Relaxed structures from a DFT study of these cases:
- C in place of one Al atom in the top plane of the Al/Ni-terminated NiAl(110) surface
- C in place of one Al atom 2.1 Å below the Al/Ni-terminated NiAl(110) surface
- C in place of one Al atom 4.2 Å below the Al/Ni-terminated NiAl(110) surface

They can include metastable forms, forms that only their symmetry keeps from distorting, and reference structures, such as a clean host or a free molecule. Many lattices were held, and may come from another functional. Learned potentials proposed many of the starting structures, and made any amorphous part.

A slab (35 Al, 1 C and 36 Ni atoms), relaxed in rev-vdW-DF2 with the first 24 atoms held:
72
Lattice="8.6358 0 0 -2.8786 8.1419 0 0 0 23.7" pbc="T T F"
Ni 0 0 5.5
Al 6.237 0.678 5.5
Ni 3.838 1.357 5.5
Al 1.439 2.035 5.5
Ni -0.96 2.714 5.5
Al 5.277 3.392 5.5
Ni 2.879 4.071 5.5
Al 0.48 4.75 5.5
Ni -1.919 5.428 5.5
Al 4.318 6.106 5.5
Ni 1.919 6.785 5.5
Al -0.48 7.463 5.5
Al 4.318 0 7.535
Ni 1.919 0.678 7.535
Al -0.48 1.357 7.535
Ni 5.757 2.035 7.535
Al 3.358 2.714 7.535
Ni 0.959 3.392 7.535
Al -1.439 4.071 7.535
Ni 4.798 4.75 7.535
Al 2.399 5.428 7.535
Ni 0 6.106 7.535
Al -2.399 6.785 7.535
Ni 3.838 7.463 7.535
Ni 0.019 0.016 9.547
Ni -1.905 5.421 9.544
Al 4.328 6.115 9.55
Al 6.236 0.686 9.553
Ni 3.839 1.357 9.59
Al 1.451 2.053 9.577
Ni -0.955 2.718 9.551
Al 5.281 3.382 9.553
Ni 2.895 4.081 9.584
Al 0.494 4.749 9.573
Ni 1.927 6.785 9.585
Al -0.461 7.462 9.576
Ni 4.828 4.75 11.537
Ni 3.87 7.494 11.548
Ni 1.952 0.698 11.6
Al -0.467 1.371 11.584
Ni 5.74 2.023 11.598
Al 3.351 2.75 11.639
Ni 0.962 3.422 11.634
Al -1.435 4.061 11.592
Al 2.412 5.433 11.637
Ni 0.031 6.081 11.625
Al -2.357 6.801 11.561
Al 1.452 8.108 11.639
Al 4.412 6.144 13.481
Ni 8.623 0.017 13.599
Al 6.201 0.652 13.629
Ni 3.819 1.352 13.608
Al 1.425 2.038 13.634
Ni 7.628 2.673 13.607
Al 5.242 3.392 13.621
Ni 6.692 5.418 13.577
Al -0.494 7.458 13.63
Al 0.402 4.71 13.72
Ni 2.791 4.181 13.847
Ni 1.923 6.646 13.845
C 3.083 5.666 15.046
Ni 4.646 4.744 15.536
Ni 3.706 7.366 15.549
Ni 1.839 0.658 15.57
Ni 5.689 2.02 15.551
Ni 0.849 3.221 15.599
Ni -0.161 6.159 15.586
Al 7.11 4.057 15.747
Al 4.221 0.02 15.78
Al 8.054 1.292 15.775
Al 3.289 2.651 15.784
Al 6.164 6.772 15.752

A slab (35 Al, 1 C and 36 Ni atoms), relaxed in rev-vdW-DF2 with the first 24 atoms held:
72
Lattice="8.6358 0 0 -2.8786 8.1419 0 0 0 23.7" pbc="T T F"
Ni 0 0 5.5
Al 6.237 0.678 5.5
Ni 3.838 1.357 5.5
Al 1.439 2.035 5.5
Ni -0.96 2.714 5.5
Al 5.277 3.392 5.5
Ni 2.879 4.071 5.5
Al 0.48 4.75 5.5
Ni -1.919 5.428 5.5
Al 4.318 6.106 5.5
Ni 1.919 6.785 5.5
Al -0.48 7.463 5.5
Al 4.318 0 7.535
Ni 1.919 0.678 7.535
Al -0.48 1.357 7.535
Ni 5.757 2.035 7.535
Al 3.358 2.714 7.535
Ni 0.959 3.392 7.535
Al -1.439 4.071 7.535
Ni 4.798 4.75 7.535
Al 2.399 5.428 7.535
Ni 0 6.106 7.535
Al -2.399 6.785 7.535
Ni 3.838 7.463 7.535
Ni 0.013 0.002 9.56
Al 6.239 0.676 9.556
Ni 3.826 1.355 9.56
Al 1.433 2.055 9.568
Ni 7.665 2.723 9.568
Al 5.274 3.394 9.558
Ni 2.877 4.083 9.565
Al 0.482 4.749 9.579
Ni -1.914 5.42 9.566
Al 4.325 6.109 9.555
Ni 1.931 6.773 9.577
Al -0.468 7.448 9.568
Ni 1.933 0.687 11.555
Al -0.478 1.374 11.587
Ni 5.749 2.04 11.563
Al 3.357 2.734 11.592
Al -1.427 4.07 11.63
Ni 4.812 4.764 11.572
Al 2.409 5.43 11.64
Ni 0.025 6.078 11.645
Al -2.384 6.777 11.591
Ni 3.871 7.456 11.573
Al 1.453 8.129 11.593
Ni 0.958 3.427 11.654
Al 6.234 0.683 13.586
Ni 3.855 1.367 13.576
Al 1.453 1.995 13.579
Al 5.297 3.392 13.591
Ni -1.902 5.455 13.636
Al -0.492 7.504 13.576
Ni 5.735 8.13 13.564
Ni -0.937 2.699 13.668
Ni 2.886 4.035 13.655
Al 4.268 6.084 13.655
Ni 1.894 6.814 13.654
Al 0.527 4.766 13.778
Ni 1.838 0.65 15.542
Ni 5.718 2.015 15.538
Ni 4.803 4.662 15.515
Ni 3.732 7.507 15.514
Ni 0.968 3.08 15.627
Ni -0.205 6.349 15.625
Al 4.262 0.023 15.756
Al 8.056 1.249 15.789
Al 3.344 2.677 15.75
Al 7.095 4.029 15.798
Al 6.07 6.791 15.752
C 0.419 4.728 15.96

A slab (35 Al, 1 C and 36 Ni atoms), relaxed in rev-vdW-DF2 with the first 24 atoms held:
72
Lattice="8.6358 0 0 -2.8786 8.1419 0 0 0 23.7" pbc="T T F"
Ni 0 0 5.5
Al 6.237 0.678 5.5
Ni 3.838 1.357 5.5
Al 1.439 2.035 5.5
Ni -0.96 2.714 5.5
Al 5.277 3.392 5.5
Ni 2.879 4.071 5.5
Al 0.48 4.75 5.5
Ni -1.919 5.428 5.5
Al 4.318 6.106 5.5
Ni 1.919 6.785 5.5
Al -0.48 7.463 5.5
Al 4.318 0 7.535
Ni 1.919 0.678 7.535
Al -0.48 1.357 7.535
Ni 5.757 2.035 7.535
Al 3.358 2.714 7.535
Ni 0.959 3.392 7.535
Al -1.439 4.071 7.535
Ni 4.798 4.75 7.535
Al 2.399 5.428 7.535
Ni 0 6.106 7.535
Al -2.399 6.785 7.535
Ni 3.838 7.463 7.535
Ni 8.632 0 9.564
Al 6.235 0.687 9.569
Ni 3.836 1.35 9.558
Al 1.44 2.036 9.569
Ni -0.953 2.719 9.557
Al 5.284 3.391 9.566
Ni 2.885 4.08 9.554
Al 0.483 4.747 9.575
Ni -1.907 5.427 9.56
Al 4.325 6.103 9.566
Ni 1.923 6.785 9.565
Al -0.479 7.466 9.575
Al 4.314 0.008 11.611
Ni 1.913 0.694 11.618
Al 8.15 1.365 11.603
Ni 5.762 2.034 11.587
Al 3.378 2.721 11.569
Ni 0.972 3.387 11.608
Al 7.172 4.059 11.621
Ni 4.802 4.753 11.577
Al 2.404 5.417 11.61
Ni 0.01 6.1 11.601
Al -2.393 6.78 11.597
Ni 3.839 7.463 11.583
Al 6.228 0.664 13.596
Ni 3.866 1.49 13.637
Ni 7.645 2.718 13.626
Ni 2.978 3.984 13.639
Al 0.481 4.734 13.626
Ni 6.699 5.42 13.605
Al 4.305 6.106 13.593
Ni 1.895 6.774 13.624
Al -0.491 7.465 13.626
Ni 5.747 8.128 13.623
Al 1.392 2.027 13.661
C 4.437 3.092 14.484
Ni 5.652 2.089 15.421
Ni 4.748 4.64 15.412
Ni -0.048 6.094 15.548
Ni 3.774 7.437 15.54
Ni 1.832 0.608 15.583
Ni 0.861 3.39 15.59
Al 8.068 1.336 15.727
Al 7.153 4.077 15.707
Al 6.163 6.731 15.732
Al 2.343 5.407 15.76
Al 1.383 8.122 15.754
Al 3.095 2.615 16.075

A slab (35 Al, 1 C and 36 Ni atoms), relaxed in rev-vdW-DF2 with the first 24 atoms held:
72
Lattice="8.6358 0 0 -2.8786 8.1419 0 0 0 23.7" pbc="T T F"
Ni 0 0 5.5
Al 6.237 0.678 5.5
Ni 3.838 1.357 5.5
Al 1.439 2.035 5.5
Ni -0.96 2.714 5.5
Al 5.277 3.392 5.5
Ni 2.879 4.071 5.5
Al 0.48 4.75 5.5
Ni -1.919 5.428 5.5
Al 4.318 6.106 5.5
Ni 1.919 6.785 5.5
Al -0.48 7.463 5.5
Al 4.318 0 7.535
Ni 1.919 0.678 7.535
Al -0.48 1.357 7.535
Ni 5.757 2.035 7.535
Al 3.358 2.714 7.535
Ni 0.959 3.392 7.535
Al -1.439 4.071 7.535
Ni 4.798 4.75 7.535
Al 2.399 5.428 7.535
Ni 0 6.106 7.535
Al -2.399 6.785 7.535
Ni 3.838 7.463 7.535
Ni 3.837 1.354 9.543
Ni 7.666 2.715 9.537
Al 6.231 0.699 9.575
Al 1.431 2.031 9.56
Al 5.269 3.403 9.599
Ni 2.862 4.07 9.562
Al 0.485 4.756 9.559
Ni -1.912 5.434 9.554
Al 4.327 6.082 9.609
Ni 1.94 6.79 9.56
Al -0.479 7.46 9.565
Ni 5.751 8.134 9.573
Al 4.309 0.002 11.578
Ni 1.902 0.665 11.597
Al -0.481 1.37 11.587
Ni 5.752 2.049 11.65
Al 3.345 2.686 11.564
Ni 0.971 3.412 11.591
Al -1.406 4.06 11.558
Al 2.423 5.431 11.61
Ni 0.004 6.101 11.6
Al 6.22 6.768 11.605
Ni 3.816 7.516 11.589
Ni 4.857 4.603 11.819
Ni 3.78 1.326 13.545
Ni -0.002 0.048 13.622
Al 1.443 2.061 13.626
Ni -0.899 2.756 13.553
Ni 3.058 3.998 13.636
Al 0.532 4.764 13.637
Ni 6.643 5.285 13.609
Al 4.262 6.258 13.599
Ni 1.886 6.836 13.609
Al -0.527 7.448 13.621
Al 6.232 0.72 13.664
C 4.993 4.261 13.741
Ni 5.492 2.759 14.695
Ni 4.751 4.905 15.537
Ni -0.004 6.147 15.547
Ni 1.928 0.697 15.561
Ni 0.945 3.407 15.579
Ni 3.851 7.441 15.574
Al 4.342 0.077 15.68
Al 8.109 1.403 15.683
Al 3.287 2.72 15.806
Al -1.387 4.128 15.782
Al 2.361 5.469 15.782
Al -2.389 6.842 15.787

A slab (35 Al, 1 C and 36 Ni atoms), relaxed in rev-vdW-DF2 with the first 24 atoms held:
72
Lattice="8.6358 0 0 -2.8786 8.1419 0 0 0 23.7" pbc="T T F"
Ni 0 0 5.5
Al 6.237 0.678 5.5
Ni 3.838 1.357 5.5
Al 1.439 2.035 5.5
Ni -0.96 2.714 5.5
Al 5.277 3.392 5.5
Ni 2.879 4.071 5.5
Al 0.48 4.75 5.5
Ni -1.919 5.428 5.5
Al 4.318 6.106 5.5
Ni 1.919 6.785 5.5
Al -0.48 7.463 5.5
Al 4.318 0 7.535
Ni 1.919 0.678 7.535
Al -0.48 1.357 7.535
Ni 5.757 2.035 7.535
Al 3.358 2.714 7.535
Ni 0.959 3.392 7.535
Al -1.439 4.071 7.535
Ni 4.798 4.75 7.535
Al 2.399 5.428 7.535
Ni 0 6.106 7.535
Al -2.399 6.785 7.535
Ni 3.838 7.463 7.535
Ni 3.801 1.335 9.526
Ni -0.949 2.722 9.541
Al 4.31 6.117 9.531
Ni 8.621 0.013 9.578
Al 6.219 0.717 9.615
Al 1.435 2.036 9.573
Al 5.271 3.352 9.597
Ni 2.874 4.055 9.56
Al 0.478 4.756 9.568
Ni 6.701 5.397 9.57
Ni 1.918 6.804 9.554
Al -0.5 7.438 9.575
Ni 4.733 4.831 11.508
Al 4.333 0.022 11.573
Ni 1.918 0.68 11.584
Al 8.124 1.378 11.598
Al 3.42 2.697 11.593
Ni 0.921 3.389 11.596
Al 7.108 3.992 11.605
Al 2.374 5.423 11.584
Ni -0.024 6.053 11.62
Al -2.381 6.772 11.612
Ni 3.854 7.43 11.581
Ni 5.312 3.191 13.222
Al 6.236 0.766 13.51
Ni 0.013 0.044 13.6
Ni 3.81 1.284 13.604
Al 1.478 2.048 13.612
Ni 2.962 4.081 13.598
Al 4.384 6.101 13.597
Ni 1.98 6.834 13.601
Al -0.471 7.441 13.619
Ni -0.89 2.781 13.731
Al 0.596 4.776 13.665
Ni -1.847 5.32 13.692
C 6.274 3.713 14.671
Ni 5.955 2.069 15.509
Ni 5 4.797 15.512
Ni 3.955 7.535 15.498
Ni 2.056 0.709 15.553
Al 3.523 2.736 15.641
Ni 1.155 3.4 15.573
Ni 0.165 6.208 15.583
Al 4.466 0.065 15.744
Al 2.562 5.467 15.709
Al -0.308 1.372 15.819
Al -2.269 6.859 15.775
Al -1.04 4.206 16.159

A slab (35 Al, 1 C and 36 Ni atoms), relaxed in rev-vdW-DF2 with the first 24 atoms held:
72
Lattice="8.6358 0 0 -2.8786 8.1419 0 0 0 23.7" pbc="T T F"
Ni 0 0 5.5
Al 6.237 0.678 5.5
Ni 3.838 1.357 5.5
Al 1.439 2.035 5.5
Ni -0.96 2.714 5.5
Al 5.277 3.392 5.5
Ni 2.879 4.071 5.5
Al 0.48 4.75 5.5
Ni -1.919 5.428 5.5
Al 4.318 6.106 5.5
Ni 1.919 6.785 5.5
Al -0.48 7.463 5.5
Al 4.318 0 7.535
Ni 1.919 0.678 7.535
Al -0.48 1.357 7.535
Ni 5.757 2.035 7.535
Al 3.358 2.714 7.535
Ni 0.959 3.392 7.535
Al -1.439 4.071 7.535
Ni 4.798 4.75 7.535
Al 2.399 5.428 7.535
Ni 0 6.106 7.535
Al -2.399 6.785 7.535
Ni 3.838 7.463 7.535
Ni 3.844 1.35 9.542
Al 1.454 2.042 9.533
Ni 2.882 4.084 9.543
Ni 1.919 6.783 9.545
Ni -0.004 0.01 9.571
Al 6.232 0.681 9.565
Ni -0.956 2.71 9.562
Al 5.251 3.383 9.595
Al 0.482 4.744 9.577
Ni -1.91 5.427 9.569
Al 4.322 6.106 9.564
Al -0.481 7.468 9.578
Ni 1.983 0.818 11.59
Al 8.126 1.355 11.613
Ni 5.758 2.029 11.592
Ni 1.104 3.325 11.593
Al -1.433 4.053 11.595
Ni 4.804 4.769 11.581
Al 2.392 5.436 11.565
Ni -0.022 6.099 11.618
Al -2.402 6.801 11.595
Ni 3.835 7.458 11.607
Al 1.441 8.128 11.564
C 2.606 2.445 12.325
Ni 3.738 1.449 13.439
Ni 2.851 3.932 13.448
Al 6.143 0.661 13.636
Ni 7.574 2.695 13.642
Al 5.237 3.391 13.604
Al 0.425 4.714 13.642
Ni 6.657 5.419 13.599
Al 4.233 6.056 13.625
Ni 1.84 6.758 13.604
Al -0.546 7.461 13.641
Ni 5.65 8.079 13.635
Al 1.22 1.951 13.818
Ni 4.693 4.697 15.548
Ni 1.813 0.587 15.638
Ni 5.638 2.026 15.558
Ni 0.828 3.392 15.632
Ni -0.086 6.082 15.56
Ni 3.727 7.411 15.552
Al 2.315 5.375 15.732
Al 1.346 8.137 15.727
Al 8.012 1.308 15.809
Al 3.245 2.673 15.774
Al 7.088 4.055 15.767
Al 6.124 6.725 15.765

A slab (35 Al, 1 C and 36 Ni atoms), relaxed in rev-vdW-DF2 with the first 24 atoms held:
72
Lattice="8.6358 0 0 -2.8786 8.1419 0 0 0 23.7" pbc="T T F"
Ni 0 0 5.5
Al 6.237 0.678 5.5
Ni 3.838 1.357 5.5
Al 1.439 2.035 5.5
Ni -0.96 2.714 5.5
Al 5.277 3.392 5.5
Ni 2.879 4.071 5.5
Al 0.48 4.75 5.5
Ni -1.919 5.428 5.5
Al 4.318 6.106 5.5
Ni 1.919 6.785 5.5
Al -0.48 7.463 5.5
Al 4.318 0 7.535
Ni 1.919 0.678 7.535
Al -0.48 1.357 7.535
Ni 5.757 2.035 7.535
Al 3.358 2.714 7.535
Ni 0.959 3.392 7.535
Al -1.439 4.071 7.535
Ni 4.798 4.75 7.535
Al 2.399 5.428 7.535
Ni 0 6.106 7.535
Al -2.399 6.785 7.535
Ni 3.838 7.463 7.535
Al 5.275 3.438 9.549
Ni 2.879 4.073 9.531
Ni 1.933 6.741 9.543
Al 6.226 0.666 9.575
Al 1.405 2.066 9.55
Ni 7.647 2.702 9.557
Al 0.484 4.73 9.568
Ni -1.896 5.442 9.57
Al 4.329 6.098 9.567
Al -0.461 7.469 9.574
Ni -2.872 8.14 9.567
Ni 3.795 1.474 9.708
Ni 2.018 0.866 11.592
Al 8.119 1.356 11.592
C 3.688 1.76 11.571
Ni 5.551 2.116 11.591
Ni 0.92 3.373 11.608
Al 7.191 4.05 11.596
Ni 4.839 4.775 11.603
Al 2.442 5.313 11.595
Ni 0.014 6.046 11.605
Al -2.351 6.811 11.593
Ni 3.887 7.414 11.609
Al 1.522 7.931 11.598
Ni 3.785 1.509 13.429
Al 6.217 0.667 13.615
Ni 7.658 2.7 13.619
Ni 2.881 4.059 13.64
Al 0.486 4.723 13.644
Ni -1.894 5.445 13.604
Al 4.337 6.087 13.641
Ni 1.947 6.717 13.631
Al -0.453 7.476 13.614
Ni 5.758 8.138 13.602
Al 1.398 2.06 13.654
Al 5.288 3.443 13.655
Ni 1.917 0.677 15.538
Ni 5.763 2.037 15.537
Ni 0.012 6.114 15.546
Ni 0.959 3.389 15.597
Ni 4.805 4.757 15.593
Ni 3.828 7.456 15.55
Al 4.313 0.026 15.7
Al 8.149 1.348 15.754
Al 3.367 2.702 15.754
Al -1.432 4.078 15.764
Al 2.405 5.411 15.763
Al -2.393 6.791 15.754

A slab (35 Al, 1 C and 36 Ni atoms), relaxed in rev-vdW-DF2 with the first 24 atoms held:
72
Lattice="8.6358 0 0 -2.8786 8.1419 0 0 0 23.7" pbc="T T F"
Ni 0 0 5.5
Al 6.237 0.678 5.5
Ni 3.838 1.357 5.5
Al 1.439 2.035 5.5
Ni -0.96 2.714 5.5
Al 5.277 3.392 5.5
Ni 2.879 4.071 5.5
Al 0.48 4.75 5.5
Ni -1.919 5.428 5.5
Al 4.318 6.106 5.5
Ni 1.919 6.785 5.5
Al -0.48 7.463 5.5
Al 4.318 0 7.535
Ni 1.919 0.678 7.535
Al -0.48 1.357 7.535
Ni 5.757 2.035 7.535
Al 3.358 2.714 7.535
Ni 0.959 3.392 7.535
Al -1.439 4.071 7.535
Ni 4.798 4.75 7.535
Al 2.399 5.428 7.535
Ni 0 6.106 7.535
Al -2.399 6.785 7.535
Ni 3.838 7.463 7.535
Ni 2.837 4.159 9.498
Al -0.436 7.496 9.547
Ni 0.015 0 9.56
Al 6.214 0.693 9.57
Al 1.488 2.03 9.558
Ni 7.652 2.714 9.564
Al 5.209 3.321 9.561
Al 0.468 4.751 9.558
Ni 6.708 5.391 9.564
Al 4.348 6.11 9.577
Ni 1.949 6.755 9.554
Ni 3.407 2.416 11.115
Al 4.346 0.079 11.5
Ni 1.881 0.574 11.586
Al -0.414 1.381 11.588
Ni 1.052 3.432 11.571
Al -1.314 4.112 11.624
Ni 4.833 4.676 11.618
Al 2.475 5.44 11.579
Ni 0.092 6.152 11.592
Al -2.364 6.748 11.594
Ni 3.875 7.5 11.605
Ni 5.849 2.098 11.692
C 4.335 3.046 12.506
Ni 4.045 1.472 13.549
Ni 0.2 0.042 13.617
Al 1.639 2.074 13.55
Ni -0.728 2.744 13.623
Ni 3.112 4.083 13.553
Al 0.678 4.802 13.628
Ni 2.102 6.863 13.578
Al -0.271 7.541 13.632
Al 6.441 0.721 13.695
Ni -1.697 5.545 13.659
Al 4.501 6.168 13.67
Al 5.663 3.532 13.911
Ni 2.169 0.788 15.539
Ni 1.227 3.43 15.527
Ni 0.241 6.191 15.559
Ni 4.081 7.524 15.61
Ni 6.039 2.051 15.689
Ni 5.027 4.912 15.688
Al 2.613 5.49 15.744
Al 4.54 0.074 15.756
Al -0.216 1.418 15.776
Al 3.613 2.793 15.818
Al -1.143 4.157 15.841
Al -2.139 6.892 15.797
